Relaxed structures from a DFT study of gaseous ReCl4; name: rhenium tetrachloride

They can include metastable forms and fragments. An ion may have rearranged or come apart. Learned potentials proposed many of the starting structures.

The cation of ReCl4 (4 Cl and 1 Re atoms, charge +1, triplet), relaxed in ωB97X-D3(BJ):
5
pbc="F F F"
Re -0.001 -0.001 0
Cl 0.462 -1.972 -0.746
Cl -2.126 0.171 0.331
Cl 0.616 1.48 -1.443
Cl 1.05 0.322 1.857

The anion of ReCl4 (4 Cl and 1 Re atoms, charge -1, quintet), relaxed in ωB97X-D3(BJ):
5
pbc="F F F"
Re 0 0.001 0.001
Cl 0.013 -2.329 0.191
Cl -2.186 -0.071 -0.824
Cl 0.11 2.289 -0.462
Cl 2.063 0.11 1.094
